Relaxed structures: ZnS0.9375Te0.0625/AlP on ZnS(110)

Each layer is strained to the substrate's lattice, and an alloy is one quasirandom cell.

Bulk AlP, strained in its (110) plane (AlP), relaxed in r2SCAN+rVV10:
{"group": "Imm2", "cell": {"a": 3.798, "b": 3.905, "c": 5.371}, "sites": [["Al", "2b", 0, 0.5, 0.0023], ["P", "2a", 0, 0, 0.2477]]}

A superlattice of the two layers (32 Al, 32 P, 30 S, 2 Te and 32 Zn atoms), relaxed in r2SCAN:
128
Lattice="7.5957 0 0 0 10.742 0 0 0 31.0406" pbc="T T T"
Zn 0.009 0.009 0.9
Zn 3.789 0.009 0.9
S 1.899 3.969 0.908
Zn 0.01 5.357 0.861
Zn 3.788 5.357 0.861
S 5.697 9.343 0.899
S 5.697 3.966 0.958
S 1.899 9.334 0.978
Zn 5.697 7.827 2.674
Zn 1.899 2.669 2.846
S 0.027 1.309 2.861
S 3.771 1.309 2.861
Zn 5.697 2.614 2.892
S 0.032 6.564 2.857
S 3.765 6.564 2.857
Zn 1.899 7.963 2.892
Zn 0.138 0.062 4.809
Zn 3.659 0.062 4.809
S 1.899 3.946 4.8
S 5.697 3.94 4.813
Zn 3.802 5.292 4.809
Zn 7.592 5.292 4.809
S 1.899 9.305 4.81
Te 5.697 9.295 4.76
Zn 5.697 2.619 6.744
Zn 1.899 2.653 6.747
Zn 1.899 7.984 6.746
S 0.021 1.298 6.77
S 3.777 1.298 6.77
S 0.031 6.579 6.762
S 3.767 6.579 6.762
Zn 5.697 7.853 6.861
S 1.899 3.933 8.667
S 5.697 3.936 8.67
Zn 0.017 5.256 8.668
Zn 3.781 5.256 8.668
S 1.899 9.308 8.669
S 5.697 9.316 8.655
Zn 0.01 10.668 8.668
Zn 3.788 10.668 8.668
Zn 5.697 7.849 10.445
S 0.021 1.296 10.575
S 3.777 1.296 10.575
Zn 5.697 2.616 10.599
Zn 1.899 2.652 10.589
S 0.031 6.574 10.582
S 3.767 6.574 10.582
Zn 1.899 7.98 10.594
Zn 0.136 0.049 12.529
Zn 3.662 0.049 12.529
S 1.899 3.939 12.531
S 5.697 3.931 12.521
Zn 3.804 5.279 12.531
Zn 7.59 5.279 12.531
S 1.899 9.301 12.515
Te 5.697 9.285 12.543
S 0.024 1.33 14.484
S 3.774 1.33 14.484
Zn 5.697 2.706 14.524
S 0.027 6.606 14.485
S 3.771 6.606 14.485
Zn 1.899 8.066 14.518
Zn 1.899 2.751 14.555
Zn 5.697 7.933 14.713
Al 0.007 0.043 16.415
Al 3.791 0.043 16.415
P 1.899 4.07 16.441
P 5.697 4.07 16.397
Al 0.006 5.398 16.448
Al 3.791 5.398 16.448
P 1.899 9.439 16.379
P 5.697 9.451 16.445
P 3.8 1.401 18.34
P 7.594 1.401 18.34
P 3.801 6.79 18.346
P 7.593 6.79 18.346
Al 1.899 8.157 18.35
Al 1.899 2.765 18.377
Al 5.697 2.777 18.354
Al 5.697 8.166 18.395
Al 0 0.089 20.303
Al 3.798 0.089 20.303
P 1.899 4.094 20.319
P 5.697 4.093 20.309
Al 0 5.462 20.299
Al 3.798 5.462 20.299
P 1.899 9.464 20.311
P 5.697 9.469 20.343
P 0.001 1.411 22.255
P 3.797 1.411 22.255
Al 1.899 2.777 22.269
Al 5.697 2.777 22.264
P 0.001 6.777 22.255
P 3.797 6.777 22.255
Al 1.899 8.146 22.264
Al 5.697 8.141 22.278
Al 0.001 0.091 24.207
Al 3.797 0.091 24.207
P 1.899 4.094 24.219
P 5.697 4.094 24.219
Al 0.001 5.459 24.207
Al 3.797 5.459 24.207
P 1.899 9.465 24.219
P 5.697 9.468 24.22
P 0.001 1.41 26.158
P 3.797 1.41 26.158
Al 1.899 2.776 26.169
Al 5.697 2.777 26.176
P 0.001 6.777 26.157
P 3.797 6.777 26.157
Al 1.899 8.146 26.175
Al 5.697 8.142 26.162
Al 0 0.095 28.111
Al 3.798 0.095 28.111
P 1.899 4.094 28.125
P 5.697 4.095 28.137
Al 0.001 5.467 28.113
Al 3.797 5.467 28.113
P 1.899 9.466 28.136
P 5.697 9.47 28.105
Al 1.899 2.708 30.023
Al 5.697 2.721 30.05
Al 5.697 8.101 30.005
P 3.801 1.378 30.073
P 7.593 1.378 30.073
P 3.799 6.762 30.067
P 7.594 6.762 30.067
Al 1.899 8.099 30.053
